Relaxed crystal structures

CuCdAuSiSe4 (I-4), relaxed in r2SCAN:
{"group": "I-4", "cell": {"a": 5.831, "c": 11.155}, "sites": [["Au", "2a", 0, 0, 0], ["Cu", "2b", 0, 0, 0.5], ["Cd", "2c", 0, 0.5, 0.25], ["Si", "2d", 0, 0.5, 0.75], ["Se", "8g", 0.2075, 0.263, 0.6252]]}
